Relaxed structures from a DFT study of these cases:
- HfCl4 adsorbed on a full inhibitor layer of butanethiol (bound by BuSH + OH* → C4H9S* + H2O; 5.7 per nm²) on wurtzite CoO(0001) with 5.7 bridging OH per nm² (a model of cobalt's native oxide)
- the reaction [C4H9S]* + HfCl4 → Cl* + [C4H9S]HfCl3 at a full inhibitor layer of butanethiol (bound by BuSH + OH* → C4H9S* + H2O; 5.7 per nm²) on wurtzite CoO(0001) with 5.7 bridging OH per nm² (a model of cobalt's native oxide)
- the reaction HfCl4 → HfCl3* + Cl* at a full inhibitor layer of butanethiol (bound by BuSH + OH* → C4H9S* + H2O; 5.7 per nm²) on wurtzite CoO(0001) with 5.7 bridging OH per nm² (a model of cobalt's native oxide)
- HfCl4 adsorbed on a full inhibitor layer of butanethiol (bound by BuSH + OH* → C4H9S* + H2O; 5.7 per nm²), less one molecule per cell, on wurtzite CoO(0001) with 5.7 bridging OH per nm² (a model of cobalt's native oxide)
- the reaction O-H* + HfCl4 → O-HfCl3* + HCl at a full inhibitor layer of butanethiol (bound by BuSH + OH* → C4H9S* + H2O; 5.7 per nm²), less one molecule per cell, on wurtzite CoO(0001) with 5.7 bridging OH per nm² (a model of cobalt's native oxide)
- the reaction [C4H9S]* + HfCl4 → Cl* + [C4H9S]HfCl3 at a full inhibitor layer of butanethiol (bound by BuSH + OH* → C4H9S* + H2O; 5.7 per nm²), less one molecule per cell, on wurtzite CoO(0001) with 5.7 bridging OH per nm² (a model of cobalt's native oxide)
- the reaction HfCl4 → HfCl3* + Cl* at a full inhibitor layer of butanethiol (bound by BuSH + OH* → C4H9S* + H2O; 5.7 per nm²), less one molecule per cell, on wurtzite CoO(0001) with 5.7 bridging OH per nm² (a model of cobalt's native oxide)

They can include metastable forms and reference structures, such as a clean host or a free molecule. Learned potentials proposed many of the starting structures, and made any amorphous part.

A slab (C32Cl4Co48H80HfO48S8), relaxed in r2SCAN+rVV10 with the first 40 atoms held:
221
Lattice="12.7368 0 0 -6.3684 11.0304 0 0 0 32.5" pbc="T T F"
H 1.754 0.906 6.001
H 8.122 0.905 6.001
H 0.161 3.662 6
H 6.529 3.664 6.001
H -1.429 6.42 6.001
H 4.937 6.42 6.001
H -3.023 9.176 6.001
H 3.343 9.177 6.001
O 1.616 0.841 6.953
O 7.983 0.842 6.953
O 4.662 0.851 7.036
O 11.029 0.853 7.035
O 0.023 3.599 6.952
O 3.07 3.609 7.035
O 6.391 3.6 6.953
O 9.437 3.61 7.036
O -1.568 6.356 6.953
O 1.477 6.366 7.036
O 4.799 6.357 6.953
O 7.845 6.368 7.035
O -3.161 9.113 6.953
O -0.115 9.124 7.035
O 3.206 9.114 6.953
O 6.253 9.125 7.036
Co -0.131 1.685 7.573
Co 6.237 1.686 7.574
Co -1.722 4.443 7.574
Co 4.645 4.444 7.574
Co -3.314 7.199 7.574
Co 3.053 7.201 7.574
Co -4.906 9.958 7.574
Co 1.461 9.959 7.574
Co 3.227 1.888 7.74
Co 9.595 1.89 7.74
Co 1.635 4.645 7.739
Co 8.002 4.647 7.74
Co 0.044 7.403 7.741
Co 6.411 7.405 7.739
Co -1.549 10.16 7.74
Co 4.818 10.162 7.739
O -0.091 1.843 9.528
O 6.28 1.844 9.529
O -1.637 4.584 9.545
O 4.73 4.584 9.547
O -3.231 7.344 9.546
O 3.137 7.344 9.547
O -4.746 10.128 9.522
O 1.623 10.129 9.523
O 3.153 1.804 9.688
O 9.521 1.804 9.688
O 1.622 4.582 9.67
O 7.99 4.583 9.67
O -0.13 7.336 9.659
O 6.235 7.335 9.658
O -1.654 10.086 9.685
O 4.713 10.086 9.685
Co 1.493 0.928 10.203
Co 7.862 0.928 10.206
Co -0.034 3.683 10.18
Co 6.333 3.685 10.18
Co 1.518 6.458 10.211
Co 7.885 6.459 10.209
Co 0.014 9.213 10.184
Co 6.38 9.212 10.182
Co 4.752 0.898 10.349
Co 11.119 0.896 10.35
Co 9.559 3.643 10.349
Co -1.702 6.386 10.31
Co 4.665 6.386 10.314
Co -3.242 9.146 10.315
Co 3.125 9.145 10.319
Co 3.19 3.644 10.352
O 1.377 0.998 12.138
O 7.748 1 12.142
O 0.163 3.752 12.096
O 6.531 3.756 12.096
O 1.344 6.542 12.136
O 7.71 6.545 12.134
O 0.141 9.297 12.096
O 6.504 9.295 12.095
O 4.71 0.829 12.314
O 11.076 0.826 12.315
O 3.204 3.582 12.314
O 9.576 3.582 12.31
O -1.678 6.31 12.274
O 4.685 6.309 12.28
O -3.182 9.049 12.288
O 3.184 9.047 12.293
Co 1.678 4.737 12.826
Co 8.051 4.739 12.816
Co -0.204 7.489 12.836
Co 6.16 7.488 12.836
Co -4.691 10.208 12.831
Co 1.681 10.211 12.838
Co 3.037 1.713 12.925
Co 9.407 1.716 12.931
Co -0.153 1.949 12.875
Co 6.218 1.953 12.874
Co 4.871 4.45 12.93
Co -1.496 4.451 12.928
Co -3.347 7.19 12.914
Co 3.017 7.187 12.926
Co -1.546 9.978 12.912
Co 4.819 9.976 12.917
S 2.72 0.16 14.709
S 9.097 0.169 14.718
S -0.627 3.274 14.706
S 5.741 3.273 14.708
S 2.705 5.667 14.713
S 9.089 5.673 14.697
S -0.672 8.801 14.683
S 5.692 8.798 14.687
H 0.476 0.416 15.591
H 6.859 0.393 15.622
H 0.476 5.942 15.616
H 6.847 5.988 15.551
H 3.595 2.851 15.704
H 9.974 2.872 15.733
H -2.801 8.42 15.727
H 3.564 8.407 15.732
C 1.465 0.736 15.93
C 7.844 0.741 15.944
H 1.484 1.828 15.939
H 7.84 1.833 15.932
C 1.467 6.274 15.936
C 7.84 6.285 15.899
H 1.482 7.366 15.922
H 7.882 7.376 15.913
C 4.625 2.71 16.04
C -1.767 8.26 16.041
C 4.6 8.252 16.045
C 11.008 2.741 16.062
H 4.794 1.639 16.175
H 11.18 1.674 16.221
H -1.613 7.186 16.176
H 4.757 7.179 16.179
H -1.697 4.597 17.123
H -1.697 10.09 17.146
H 4.66 10.082 17.147
H 4.63 4.534 17.155
H 8.046 4.616 17.224
C 1.779 0.174 17.303
C 8.183 0.214 17.326
C -1.458 3.545 17.32
C 4.88 3.48 17.322
H 1.738 4.645 17.304
C 1.801 5.74 17.317
C 8.122 5.709 17.273
C -1.462 9.032 17.311
C 4.9 9.026 17.316
H -4.667 10.111 17.271
H 1.762 10.149 17.317
H -0.387 8.981 17.519
H 5.975 8.982 17.526
H 2.82 0.402 17.557
H 9.22 0.473 17.569
H 5.949 3.446 17.564
H -0.389 3.507 17.556
H 9.154 5.938 17.561
H 2.84 5.988 17.56
H 6.137 6.001 18.04
H -0.173 0.449 18.166
H 6.227 0.469 18.185
H -0.151 6.013 18.179
H 3.005 2.996 18.257
H 9.405 3.089 18.275
C 7.164 6.248 18.327
H 7.225 7.342 18.35
H -3.312 8.594 18.323
H 3.049 8.565 18.313
C 0.862 0.728 18.387
C 7.257 0.77 18.402
H 0.896 1.824 18.364
H 7.272 1.866 18.356
C 0.883 6.301 18.397
H 0.91 7.396 18.36
C 4.073 2.936 18.495
C 10.474 3.046 18.514
C -2.236 8.509 18.516
C 4.124 8.506 18.52
H 4.298 1.87 18.623
H -2.03 7.438 18.639
H 10.706 1.988 18.687
H 4.347 7.441 18.664
H -2.163 4.908 19.621
H 7.501 4.601 19.707
H 4.208 4.754 19.665
C 7.463 5.694 19.71
H -2.039 10.322 19.688
H 4.285 10.342 19.661
C 1.253 0.235 19.772
C 7.653 0.318 19.8
C 4.362 3.679 19.79
C -1.978 3.842 19.78
H 1.311 4.739 19.841
C 1.275 5.831 19.791
C -1.873 9.247 19.796
C 4.454 9.27 19.794
H -5.075 10.173 19.8
H 1.335 10.257 19.86
H -0.818 9.101 20.041
H 2.243 0.604 20.051
H 8.639 0.705 20.069
H 5.399 3.529 20.103
H -0.933 3.733 20.08
H 8.421 6.059 20.086
H 2.267 6.203 20.06
H 5.504 9.135 20.067
H 6.675 5.986 20.413
H 0.544 0.56 20.537
H 0.569 6.178 20.548
H 6.94 0.661 20.553
H 3.716 3.346 20.606
H 10.134 3.517 20.614
H -2.467 8.903 20.646
H 3.844 8.938 20.636
Cl 7.731 8.368 22.26
Cl 4.546 6.291 22.365
Cl 7.917 4.621 23.026
Hf 6.674 6.554 23.216
Cl 6.456 7.002 25.458

A slab (C32Cl4Co48H80HfO48S8), relaxed in r2SCAN+rVV10 with the first 40 atoms held:
221
Lattice="12.7368 0 0 -6.3684 11.0304 0 0 0 32.5" pbc="T T F"
H 1.754 0.906 6.001
H 8.122 0.905 6.001
H 0.161 3.662 6
H 6.529 3.664 6.001
H -1.429 6.42 6.001
H 4.937 6.42 6.001
H -3.023 9.176 6.001
H 3.343 9.177 6.001
O 1.616 0.841 6.953
O 7.983 0.842 6.953
O 4.662 0.851 7.036
O 11.029 0.853 7.035
O 0.023 3.599 6.952
O 3.07 3.609 7.035
O 6.391 3.6 6.953
O 9.437 3.61 7.036
O -1.568 6.356 6.953
O 1.477 6.366 7.036
O 4.799 6.357 6.953
O 7.845 6.368 7.035
O -3.161 9.113 6.953
O -0.115 9.124 7.035
O 3.206 9.114 6.953
O 6.253 9.125 7.036
Co -0.131 1.685 7.573
Co 6.237 1.686 7.574
Co -1.722 4.443 7.574
Co 4.645 4.444 7.574
Co -3.314 7.199 7.574
Co 3.053 7.201 7.574
Co -4.906 9.958 7.574
Co 1.461 9.959 7.574
Co 3.227 1.888 7.74
Co 9.595 1.89 7.74
Co 1.635 4.645 7.739
Co 8.002 4.647 7.74
Co 0.044 7.403 7.741
Co 6.411 7.405 7.739
Co -1.549 10.16 7.74
Co 4.818 10.162 7.739
O -0.093 1.842 9.527
O 6.277 1.844 9.53
O -1.641 4.587 9.545
O 4.733 4.585 9.546
O -3.233 7.348 9.546
O 3.139 7.343 9.547
O -4.745 10.128 9.522
O 1.62 10.125 9.525
O 3.157 1.8 9.689
O 9.521 1.804 9.688
O 1.624 4.581 9.669
O 7.987 4.584 9.67
O -0.134 7.336 9.658
O 6.235 7.335 9.657
O -1.65 10.086 9.686
O 4.712 10.087 9.684
Co 1.493 0.929 10.198
Co 7.86 0.927 10.201
Co -0.037 3.685 10.17
Co 6.333 3.684 10.187
Co 1.515 6.458 10.205
Co 7.884 6.46 10.207
Co 0.012 9.21 10.195
Co 6.379 9.213 10.179
Co 3.195 3.641 10.347
Co 9.556 3.645 10.348
Co -1.706 6.389 10.314
Co 4.667 6.384 10.317
Co -3.24 9.148 10.319
Co 3.126 9.144 10.317
Co 4.755 0.895 10.357
Co 11.119 0.896 10.352
O 1.369 1.006 12.132
O 7.745 0.994 12.137
O 0.156 3.758 12.085
O 6.532 3.755 12.103
O 1.337 6.54 12.13
O 7.71 6.547 12.131
O 0.136 9.285 12.109
O 6.499 9.294 12.092
O 4.717 0.824 12.324
O 11.074 0.826 12.317
O 3.215 3.577 12.308
O 9.567 3.588 12.31
O -1.692 6.317 12.278
O 4.691 6.305 12.281
O 3.187 9.047 12.291
O -3.179 9.06 12.293
Co 1.681 4.729 12.8
Co 8.047 4.745 12.824
Co -0.208 7.477 12.849
Co 6.162 7.488 12.839
Co -4.7 10.213 12.821
Co 1.679 10.206 12.833
Co 3.038 1.709 12.916
Co 9.402 1.719 12.921
Co -0.159 1.961 12.868
Co 6.225 1.952 12.883
Co 4.878 4.444 12.949
Co -1.502 4.458 12.919
Co -3.358 7.205 12.925
Co 3.017 7.187 12.907
Co -1.539 9.973 12.937
Co 4.824 9.974 12.927
S 2.693 0.16 14.696
S 9.106 0.161 14.699
S -0.642 3.291 14.7
S 5.759 3.26 14.73
S 2.735 5.643 14.67
S 9.077 5.696 14.708
S -0.664 8.776 14.711
S 5.705 8.791 14.699
H 0.439 0.585 15.492
H 6.882 0.522 15.598
H 0.527 5.978 15.604
H 6.841 6.104 15.561
H 3.6 2.966 15.728
H 9.931 2.979 15.687
H -2.81 8.421 15.725
H 3.563 8.513 15.733
C 1.436 0.777 15.894
C 7.892 0.7 15.973
H 4.65 1.574 16.021
H 1.564 1.859 15.977
C 4.61 2.666 16.022
C 10.948 2.737 16.008
C 1.54 6.196 15.952
C 7.847 6.252 15.96
H 4.621 7.128 16.041
C 4.577 8.22 16.017
H 11.031 1.649 16.082
H 8.017 1.777 16.109
H 1.638 7.279 16.059
H 7.993 7.324 16.117
C -1.784 8.277 16.07
H -1.629 7.211 16.252
H -1.633 10.179 17.003
H 1.667 4.41 17.126
H 7.789 4.421 17.059
H 1.542 9.919 17.112
H -4.974 10.062 17.123
C 1.63 0.096 17.233
H -1.617 4.487 17.227
C 8.048 5.47 17.244
C -1.469 3.405 17.331
C 1.833 5.486 17.259
C -1.516 9.131 17.299
H 4.876 9.909 17.301
C 1.76 10.982 17.272
C 4.958 3.225 17.389
H 4.867 4.317 17.368
C 4.952 8.817 17.361
H 9.189 0.014 17.541
H 2.686 0.155 17.513
H 9.11 5.483 17.511
H 2.894 5.608 17.508
H 6.005 3.003 17.621
H -0.41 3.259 17.568
H 6 8.589 17.584
H -0.474 9.007 17.613
H 6.227 0.486 18.131
H -0.277 0.605 18.098
H -3.481 8.796 18.108
H 3.015 2.891 18.241
H -0.078 5.819 18.169
H 6.169 6.007 18.15
C 0.786 0.702 18.346
H 9.358 3.099 18.269
H 3.022 8.545 18.268
C 7.284 0.497 18.417
H 0.988 1.778 18.407
C 0.973 6.008 18.401
C 7.232 6.007 18.414
H 4.126 1.555 18.456
H 10.483 1.775 18.495
C 4.057 2.649 18.476
C 10.409 2.869 18.471
H -2.141 6.672 18.527
H 1.081 7.098 18.464
H 4.119 7.201 18.511
C 4.065 8.296 18.487
C -2.45 8.826 18.471
H 7.545 1.55 18.58
H 7.503 7.055 18.596
C -2.134 7.531 19.201
H -2.405 9.658 19.183
H 7.24 4.136 19.507
H 0.824 9.703 19.592
H -5.446 10.003 19.642
C 1.073 0.053 19.693
H 1.275 4.288 19.687
C 7.456 5.193 19.682
C 1.331 5.379 19.74
H -1.152 7.567 19.68
C 1.111 10.752 19.711
C -1.917 3.439 19.821
H -1.928 4.532 19.806
C 4.461 8.852 19.846
H 4.467 9.946 19.837
C 4.405 3.15 19.87
H 4.408 4.243 19.904
H 2.11 0.226 19.993
H 8.496 5.264 20.011
H 2.351 5.642 20.033
H -2.887 7.324 19.969
H 2.158 10.771 20.024
H -0.902 3.128 20.081
H 5.467 8.524 20.121
H 5.398 2.809 20.171
H 6.881 0.139 20.522
H 0.425 0.442 20.481
H 6.82 5.532 20.501
H 0.657 5.707 20.534
H 3.689 2.795 20.614
H 10.152 3.111 20.62
H 3.777 8.526 20.632
Cl 7.779 8.114 21.995
Cl -1.498 9.631 22.139
Cl -1.946 5.878 22.599
Hf -2.865 7.962 22.947
Cl -3.093 8.268 25.213

A slab (C32Cl4Co48H80HfO48S8), relaxed in r2SCAN+rVV10 with the first 40 atoms held:
221
Lattice="12.7368 0 0 -6.3684 11.0304 0 0 0 32.5" pbc="T T F"
H 1.754 0.906 6.001
H 8.122 0.905 6.001
H 0.161 3.662 6
H 6.529 3.664 6.001
H -1.429 6.42 6.001
H 4.937 6.42 6.001
H -3.023 9.176 6.001
H 3.343 9.177 6.001
O 1.616 0.841 6.953
O 7.983 0.842 6.953
O 4.662 0.851 7.036
O 11.029 0.853 7.035
O 0.023 3.599 6.952
O 3.07 3.609 7.035
O 6.391 3.6 6.953
O 9.437 3.61 7.036
O -1.568 6.356 6.953
O 1.477 6.366 7.036
O 4.799 6.357 6.953
O 7.845 6.368 7.035
O -3.161 9.113 6.953
O -0.115 9.124 7.035
O 3.206 9.114 6.953
O 6.253 9.125 7.036
Co -0.131 1.685 7.573
Co 6.237 1.686 7.574
Co -1.722 4.443 7.574
Co 4.645 4.444 7.574
Co -3.314 7.199 7.574
Co 3.053 7.201 7.574
Co -4.906 9.958 7.574
Co 1.461 9.959 7.574
Co 3.227 1.888 7.74
Co 9.595 1.89 7.74
Co 1.635 4.645 7.739
Co 8.002 4.647 7.74
Co 0.044 7.403 7.741
Co 6.411 7.405 7.739
Co -1.549 10.16 7.74
Co 4.818 10.162 7.739
O -0.091 1.841 9.527
O 6.282 1.842 9.529
O -1.637 4.583 9.546
O 4.731 4.581 9.547
O -3.229 7.343 9.545
O 3.137 7.342 9.547
O -4.746 10.128 9.522
O 1.624 10.129 9.524
O 3.154 1.802 9.688
O 9.523 1.802 9.689
O 1.622 4.58 9.67
O 7.99 4.579 9.669
O -0.129 7.333 9.659
O 6.236 7.332 9.657
O -1.653 10.084 9.685
O 4.712 10.082 9.684
Co 1.493 0.928 10.202
Co 7.864 0.927 10.209
Co -0.035 3.682 10.18
Co 6.334 3.682 10.183
Co 1.519 6.455 10.213
Co 7.887 6.456 10.204
Co 0.015 9.21 10.184
Co 6.38 9.21 10.181
Co 4.754 0.896 10.347
Co 11.12 0.893 10.349
Co -1.701 6.386 10.313
Co 4.665 6.383 10.313
Co -3.243 9.145 10.313
Co 3.124 9.142 10.32
Co 3.191 3.642 10.353
Co 9.56 3.642 10.351
O 1.376 1 12.139
O 7.751 1.001 12.147
O 0.162 3.753 12.096
O 6.535 3.755 12.099
O 1.339 6.54 12.138
O 7.712 6.541 12.128
O 0.145 9.297 12.096
O 6.507 9.289 12.093
O 4.712 0.826 12.312
O 11.077 0.816 12.314
O 3.203 3.579 12.314
O 9.57 3.583 12.313
O -1.683 6.311 12.278
O 4.686 6.302 12.278
O -3.184 9.048 12.286
O 3.184 9.038 12.296
Co 1.677 4.736 12.824
Co 8.049 4.742 12.823
Co -0.206 7.487 12.837
Co 6.164 7.477 12.832
Co -4.691 10.209 12.827
Co 1.686 10.21 12.837
Co 3.039 1.709 12.926
Co 9.412 1.714 12.934
Co -0.157 1.946 12.87
Co 6.219 1.951 12.876
Co 4.869 4.444 12.929
Co -1.502 4.452 12.924
Co -3.354 7.193 12.92
Co 3.018 7.179 12.926
Co -1.547 9.976 12.906
Co 4.821 9.965 12.915
S 2.718 0.156 14.711
S 9.107 0.165 14.723
S -0.635 3.274 14.692
S 5.74 3.27 14.706
S 2.703 5.659 14.719
S 9.077 5.686 14.711
S -0.677 8.806 14.676
S 5.707 8.782 14.677
H 0.475 0.372 15.605
H 6.874 0.354 15.646
H 0.477 5.885 15.639
H 6.847 5.959 15.616
H 3.601 2.813 15.707
H -2.797 8.389 15.73
H 9.986 2.871 15.768
H 1.418 7.369 15.847
H 3.597 8.372 15.755
C 1.455 0.74 15.92
C 7.851 0.742 15.944
H 1.435 1.831 15.886
H 7.812 1.832 15.896
C 1.456 6.28 15.924
C 7.841 6.272 15.946
C 4.634 2.715 16.049
H 7.866 7.364 15.965
C -1.758 8.278 16.049
C 11.028 2.754 16.075
C 4.639 8.241 16.055
H 4.835 1.654 16.218
H 11.213 1.691 16.249
H -1.568 7.215 16.223
H 4.818 7.174 16.21
H -1.681 4.625 17.11
H 4.582 4.574 17.103
H -1.765 10.146 17.089
H 4.705 10.1 17.102
H 8.119 4.591 17.24
C 1.797 0.248 17.313
C 8.217 0.273 17.34
C 4.862 3.533 17.306
C -1.411 3.582 17.312
C 8.168 5.685 17.306
C 1.824 5.849 17.332
C 4.945 9.05 17.302
C -1.481 9.106 17.289
H -4.601 10.182 17.328
H 1.815 4.754 17.393
H 1.831 10.207 17.37
H -0.331 3.574 17.502
H 2.851 6.162 17.549
H 6.021 9.009 17.51
H -0.403 9.112 17.488
H 2.826 0.533 17.555
H 9.247 0.572 17.564
H 5.93 3.538 17.551
H 9.203 5.933 17.568
H -0.166 0.473 18.16
H 6.258 0.506 18.196
H 3.002 2.994 18.243
H 6.203 5.925 18.15
H -0.136 6.082 18.183
H 0.838 1.901 18.298
H 7.268 1.932 18.322
H 0.851 7.527 18.254
H -3.299 8.617 18.337
H 3.097 8.584 18.3
C 0.854 0.808 18.372
C 7.281 0.839 18.401
H 9.508 3.132 18.374
C 7.238 6.174 18.409
C 0.881 6.438 18.375
C 4.069 3.004 18.495
C 10.589 3.081 18.548
H 7.285 7.268 18.471
C -2.219 8.591 18.52
C 4.17 8.567 18.521
H 4.348 1.959 18.677
H 10.824 2.021 18.701
H -1.961 7.537 18.68
H 4.424 7.519 18.725
H 4.061 4.876 19.585
H -2.111 10.455 19.623
H 4.267 10.469 19.564
H 7.631 4.476 19.699
H -1.969 4.936 19.655
C 1.258 0.397 19.78
C 7.687 0.437 19.812
C 4.3 3.823 19.756
C -1.779 3.869 19.796
C 7.598 5.568 19.759
C 1.293 6.1 19.8
C -1.878 9.396 19.766
C 4.454 9.41 19.755
H 1.378 5.019 19.941
H -5.016 10.341 19.857
H 1.392 10.38 19.905
H 2.226 0.827 20.049
H -0.716 3.753 20.025
H 2.267 6.537 20.037
H -0.811 9.322 19.992
H 8.664 0.854 20.07
H 5.346 3.771 20.067
H 8.583 5.909 20.088
H 5.504 9.317 20.054
H 0.527 0.723 20.524
H 6.874 5.838 20.529
H 0.571 6.476 20.528
H 6.966 0.787 20.554
H 3.685 3.474 20.588
H -2.431 9.049 20.64
H 3.823 9.114 20.595
H 10.388 3.541 20.668
Cl 7.726 8.443 22.105
Cl 4.426 6.61 22.234
Hf 5.729 8.23 23.23
Cl 4.64 10.257 23.336
Cl 6.191 7.549 25.376

A slab (C32Co48H80O48S8), relaxed in r2SCAN+rVV10 with the first 40 atoms held:
216
Lattice="12.7368 0 0 -6.3684 11.0304 0 0 0 27.5" pbc="T T F"
H 1.754 0.906 6
H 8.122 0.905 6.001
H 0.161 3.662 6
H 6.529 3.664 6.001
H -1.429 6.42 6.001
H 4.937 6.42 6
H -3.023 9.176 6.001
H 3.343 9.177 6.001
O 1.616 0.841 6.953
O 7.983 0.842 6.953
O 4.662 0.851 7.036
O 11.029 0.853 7.035
O 0.023 3.599 6.952
O 3.07 3.609 7.035
O 6.391 3.6 6.953
O 9.437 3.61 7.036
O -1.568 6.356 6.953
O 1.477 6.366 7.035
O 4.799 6.357 6.953
O 7.845 6.368 7.035
O -3.161 9.113 6.953
O -0.115 9.124 7.035
O 3.206 9.114 6.953
O 6.253 9.125 7.036
Co -0.131 1.685 7.573
Co 6.237 1.686 7.574
Co -1.722 4.443 7.574
Co 4.645 4.444 7.574
Co -3.314 7.199 7.574
Co 3.053 7.201 7.574
Co -4.906 9.958 7.574
Co 1.461 9.959 7.574
Co 3.227 1.888 7.74
Co 9.595 1.89 7.74
Co 1.635 4.645 7.739
Co 8.002 4.647 7.74
Co 0.044 7.403 7.741
Co 6.411 7.405 7.739
Co -1.549 10.16 7.74
Co 4.818 10.162 7.739
O -0.092 1.842 9.526
O 6.278 1.841 9.53
O -1.639 4.586 9.545
O 4.734 4.582 9.545
O -3.231 7.347 9.546
O 3.138 7.342 9.546
O -4.745 10.128 9.523
O 1.617 10.125 9.526
O 3.157 1.798 9.689
O 9.52 1.803 9.688
O 1.624 4.58 9.669
O 7.988 4.582 9.669
O -0.131 7.335 9.659
O 6.237 7.334 9.656
O -1.651 10.083 9.687
O 4.71 10.085 9.684
Co 1.493 0.929 10.2
Co 7.86 0.925 10.205
Co -0.036 3.683 10.175
Co 6.334 3.681 10.185
Co 1.517 6.457 10.208
Co 7.886 6.459 10.207
Co 0.011 9.208 10.202
Co 6.379 9.212 10.178
Co 11.118 0.896 10.349
Co 3.195 3.64 10.346
Co 9.557 3.644 10.348
Co -1.704 6.389 10.312
Co 4.667 6.384 10.312
Co -3.241 9.147 10.319
Co 3.123 9.144 10.316
Co 4.755 0.892 10.356
O 1.368 1.008 12.135
O 7.746 0.995 12.143
O 0.161 3.76 12.09
O 6.536 3.754 12.101
O 1.336 6.541 12.133
O 7.708 6.547 12.13
O 0.136 9.286 12.117
O 6.501 9.293 12.09
O 4.714 0.816 12.323
O 11.073 0.825 12.314
O 3.212 3.575 12.306
O 9.565 3.585 12.31
O -1.691 6.314 12.276
O 4.691 6.301 12.275
O 3.181 9.044 12.291
O -3.184 9.054 12.295
Co 1.685 4.734 12.805
Co 8.048 4.747 12.824
Co 6.16 7.484 12.835
Co -4.7 10.215 12.821
Co 1.681 10.207 12.84
Co 3.039 1.708 12.918
Co 9.404 1.717 12.928
Co 6.219 1.949 12.877
Co -0.162 1.96 12.869
Co 4.875 4.442 12.937
Co -1.506 4.457 12.915
Co -3.359 7.199 12.924
Co 3.019 7.184 12.909
Co -0.209 7.473 12.853
Co -1.546 9.967 12.939
Co 4.818 9.974 12.914
S 2.691 0.164 14.704
S 9.103 0.17 14.717
S -0.65 3.293 14.694
S 5.748 3.261 14.714
S 2.74 5.653 14.682
S 9.069 5.697 14.715
S -0.674 8.77 14.709
S 5.695 8.796 14.681
H 0.436 0.485 15.541
H 6.859 0.484 15.581
H 0.526 5.894 15.627
H 6.824 5.987 15.583
H 3.598 2.888 15.719
H 9.94 2.925 15.707
H 3.569 8.423 15.734
H -2.792 8.32 15.759
C 1.426 0.785 15.893
H 1.471 1.876 15.891
C 1.521 6.229 15.931
C 7.817 6.278 15.935
H 1.525 7.321 15.938
C 7.856 0.734 15.95
H 7.926 1.822 16.022
C 4.625 2.69 16.037
C 10.968 2.757 16.034
H 7.859 7.369 15.973
C 4.604 8.251 16.04
H 4.748 1.608 16.127
C -1.756 8.278 16.102
H 11.11 1.681 16.169
H 4.747 7.175 16.165
H -1.519 7.24 16.351
H -1.746 10.24 16.899
H 4.722 10.075 17.146
H 4.731 4.466 17.225
H -1.711 4.577 17.158
H 8.017 4.573 17.211
H 1.597 10.025 17.194
H -4.779 10.17 17.247
C 8.106 0.078 17.296
C 1.708 0.227 17.273
C 4.925 3.394 17.348
C -1.477 3.517 17.314
H 1.841 4.577 17.258
C 1.886 5.672 17.294
C 8.112 5.663 17.29
C 4.922 9.011 17.314
C -1.543 9.229 17.268
H 2.755 0.418 17.528
H -0.404 3.466 17.531
H 2.923 5.934 17.527
H 5.993 8.926 17.532
H 9.15 0.23 17.591
H 5.99 3.293 17.584
H 9.155 5.864 17.559
H -0.489 9.208 17.567
H 6.147 0.559 18.039
H -0.231 0.564 18.146
H 6.155 5.997 18.119
H -3.454 8.761 18.143
H -0.059 5.877 18.167
H 0.873 1.915 18.31
H 3.027 2.962 18.264
H 9.401 3.112 18.32
H 0.954 7.292 18.35
H 3.048 8.603 18.294
C 7.185 0.626 18.38
C 0.813 0.821 18.353
C 0.964 6.195 18.384
C 7.199 6.182 18.393
H 7.392 1.694 18.518
C 4.09 2.846 18.5
C 10.472 2.975 18.502
H 7.306 7.271 18.471
C 4.118 8.513 18.51
C -2.428 8.942 18.482
H 4.264 1.767 18.589
H 10.634 1.893 18.576
H 4.312 7.443 18.654
H -1.946 6.842 18.776
H -2.473 9.844 19.102
C -1.967 7.775 19.343
H 0.772 9.86 19.594
C 1.203 0.349 19.747
H 7.431 4.449 19.673
H 4.303 4.606 19.747
C 7.507 5.538 19.738
H -0.961 7.946 19.73
H 4.314 10.343 19.657
C 0.973 10.929 19.708
C 4.409 3.521 19.826
C -1.866 3.638 19.813
H 1.424 4.636 19.818
H -1.991 4.722 19.761
C 1.367 5.728 19.774
C 4.458 9.266 19.788
H -5.166 10.288 19.806
H 2.21 0.69 20.002
H -0.815 3.441 20.041
H 2.351 6.118 20.046
H 8.359 0 20.093
H 5.436 3.312 20.131
H 8.524 5.775 20.057
H 5.503 9.109 20.065
H -2.634 7.63 20.195
H 6.657 0.288 20.464
H 0.517 0.726 20.509
H 6.821 5.875 20.517
H 0.654 6.055 20.533
H 3.746 3.179 20.623
H 10.271 3.273 20.65
H 3.836 8.945 20.625
